Relaxed structures: R-3m As(0001) on Pm-3m LuMg(110)

10 cells of As(0001) on 6 of LuMg(110), with [10-10] along [1-11]; the film is strained by −1.5% and −3.5% in the plane and +5.5% along its normal. The learned potential PET-MAD placed the film on the substrate, for up to three pairs of terminations. DFT then relaxed up to 6 Å on each side of the interface, with the rest of the substrate held and the rest of the film rigid, and the same atoms of each slab alone.

The interface (As80Lu30Mg30), relaxed in r2SCAN+rVV10:
140
Lattice="3.7097 5.2462 0 -14.8386 10.4925 0 0 0 40.32" pbc="T T F"
Mg -1.853 2.622 7.01
Mg -9.272 7.869 7.01
Mg -5.563 7.869 7.01
Mg -1.853 7.869 7.01
Mg -12.982 13.115 7.01
Mg -9.272 13.115 7.01
Lu -7.416 5.245 7.228
Lu -3.707 5.245 7.228
Lu 0.003 5.245 7.228
Lu -14.836 10.491 7.228
Lu -11.126 10.491 7.228
Lu -7.416 10.491 7.228
Lu -3.711 2.623 9.616
Lu -0.001 2.623 9.616
Lu -11.13 7.87 9.616
Lu -7.42 7.87 9.616
Lu -3.711 7.87 9.616
Lu -11.13 13.116 9.616
Mg -5.563 5.245 9.743
Mg -1.854 5.245 9.743
Mg 1.856 5.245 9.743
Mg -12.983 10.492 9.743
Mg -9.273 10.492 9.743
Mg -5.563 10.492 9.743
Lu 0 0 12.272
Mg -1.855 2.623 12.272
Mg 1.855 2.623 12.272
Lu -7.419 5.246 12.272
Lu -3.71 5.246 12.272
Lu 0 5.246 12.272
Mg -9.274 7.869 12.272
Mg -5.564 7.869 12.272
Mg -1.855 7.869 12.272
Lu -11.129 10.492 12.272
Lu -7.419 10.492 12.272
Mg -9.274 13.116 12.272
Lu -0.016 2.717 14.637
Lu -3.797 7.904 14.718
Lu -11.204 7.987 14.734
Lu -7.36 7.751 14.84
Mg -9.087 10.444 14.941
Lu -11.022 12.984 14.906
Mg -1.927 5.294 15.022
Mg -5.684 10.479 14.962
Mg -5.506 5.16 15.073
Mg 1.981 5.16 15.071
Lu 0.077 7.79 15.126
Mg -13.124 10.505 15.153
Mg 1.636 2.41 17.123
Mg -9.553 7.516 17.114
Mg -1.332 1.998 17.278
Mg -2.313 7.871 17.316
Mg -5.362 7.509 17.39
Lu -10.851 10.338 17.518
Mg -8.784 12.851 17.578
Lu -3.91 10.596 17.651
Lu -0.107 4.923 17.755
Lu -7.428 9.773 17.782
Lu -3.526 4.983 17.912
As 0.034 7.559 18.198
As -11.196 12.741 18.624
Lu -14.239 10.129 18.684
As 0.256 2.405 19.481
As -5.67 5.454 19.623
As -8.832 7.391 19.579
As 1.746 5.176 19.743
As -5.414 9.119 19.674
As -2.656 7.173 19.863
As -8.83 10.963 19.941
As -11.709 9.363 19.957
As -1.647 5.009 20.145
As -3.397 3.354 20.565
As -7.747 5.541 20.915
As -7.586 9.166 20.955
As -7.233 12.548 20.973
As -1.526 1.842 21.1
As -4.736 7.166 21.085
As -11.07 12.917 21.116
As 1.542 3.417 21.378
As -13.645 9.853 21.383
As -0.568 3.154 23.881
As 2.77 4.71 23.86
As -3.531 5.235 23.851
As -0.19 6.802 23.859
As -6.511 7.331 23.876
As -3.16 8.899 23.856
As -9.475 9.434 23.859
As -6.125 11.001 23.866
As -12.432 11.534 23.859
As -9.083 13.098 23.86
As 0.295 1.204 25.187
As -2.673 3.302 25.187
As 0.666 4.876 25.187
As -5.64 5.401 25.187
As -2.302 6.975 25.187
As -8.608 7.499 25.187
As -5.269 9.073 25.187
As -11.576 9.598 25.187
As -8.237 11.172 25.187
As -11.205 13.27 25.187
As -1.802 1.384 27.641
As 1.536 2.958 27.641
As -4.77 3.483 27.641
As -1.431 5.056 27.641
As -7.738 5.581 27.641
As -4.399 7.155 27.641
As -10.706 7.679 27.641
As -7.367 9.253 27.641
As -13.673 9.778 27.641
As -10.335 11.352 27.641
As -0.571 3.126 28.959
As 2.768 4.7 28.959
As -3.538 5.224 28.959
As -0.2 6.798 28.959
As -6.506 7.323 28.959
As -3.167 8.897 28.959
As -9.474 9.421 28.959
As -6.135 10.995 28.959
As -12.442 11.52 28.959
As -9.103 13.094 28.959
As 0.274 1.167 31.92
As -2.694 3.266 31.92
As 0.645 4.84 31.92
As -5.661 5.364 31.92
As -2.323 6.938 31.92
As -8.629 7.463 31.92
As -5.29 9.037 31.92
As -11.597 9.562 31.92
As -8.258 11.135 31.92
As -11.226 13.234 31.92
As -1.833 1.338 33.256
As 1.506 2.912 33.256
As -4.801 3.437 33.256
As -1.462 5.011 33.256
As -7.768 5.535 33.256
As -4.43 7.109 33.256
As -10.736 7.634 33.256
As -7.397 9.207 33.256
As -13.704 9.732 33.256
As -10.365 11.306 33.256

The strained slab of R-3m As(0001) alone (As80), relaxed in r2SCAN+rVV10:
80
Lattice="3.7097 5.2462 0 -14.8386 10.4925 0 0 0 26.88" pbc="T T F"
As 0.36 1.251 6.587
As -2.609 3.349 6.586
As 0.732 4.924 6.587
As -5.576 5.447 6.587
As -2.237 7.021 6.587
As -8.543 7.544 6.589
As -5.205 9.118 6.588
As -11.51 9.645 6.589
As -8.174 11.218 6.589
As -11.139 13.317 6.588
As -1.746 1.418 7.922
As 1.593 2.993 7.923
As -4.714 3.516 7.922
As -1.374 5.09 7.921
As -7.681 5.612 7.924
As -4.343 7.187 7.923
As -10.649 7.713 7.924
As -7.311 9.285 7.924
As -13.617 9.813 7.923
As -10.276 11.386 7.924
As -0.539 3.125 10.905
As 2.799 4.699 10.904
As -3.506 5.223 10.905
As -0.168 6.797 10.905
As -6.475 7.321 10.905
As -3.136 8.895 10.905
As -9.442 9.42 10.905
As -6.103 10.994 10.904
As -12.41 11.519 10.905
As -9.071 13.092 10.905
As 0.321 1.192 12.225
As -2.647 3.291 12.225
As 0.692 4.864 12.225
As -5.615 5.389 12.225
As -2.276 6.963 12.225
As -8.583 7.487 12.225
As -5.244 9.061 12.225
As -11.55 9.586 12.225
As -8.212 11.16 12.225
As -11.179 13.258 12.225
As -1.777 1.372 14.679
As 1.562 2.946 14.679
As -4.745 3.471 14.679
As -1.406 5.045 14.679
As -7.713 5.569 14.679
As -4.374 7.143 14.679
As -10.68 7.668 14.679
As -7.341 9.242 14.679
As -13.648 9.766 14.679
As -10.309 11.34 14.679
As -0.545 3.114 15.998
As 2.793 4.688 15.998
As -3.513 5.212 15.998
As -0.174 6.786 15.998
As -6.481 7.311 15.998
As -3.142 8.885 15.998
As -9.448 9.409 15.998
As -6.11 10.983 15.998
As -12.416 11.508 15.998
As -9.077 13.082 15.998
As 0.299 1.156 18.958
As -2.668 3.254 18.958
As 0.67 4.828 18.958
As -5.636 5.353 18.958
As -2.297 6.926 18.958
As -8.604 7.451 18.958
As -5.265 9.025 18.958
As -11.571 9.55 18.958
As -8.233 11.123 18.958
As -11.2 13.222 18.958
As -1.808 1.326 20.294
As 1.531 2.9 20.294
As -4.775 3.425 20.294
As -1.437 4.999 20.294
As -7.743 5.523 20.294
As -4.404 7.097 20.294
As -10.711 7.622 20.294
As -7.372 9.196 20.294
As -13.678 9.72 20.294
As -10.34 11.294 20.294
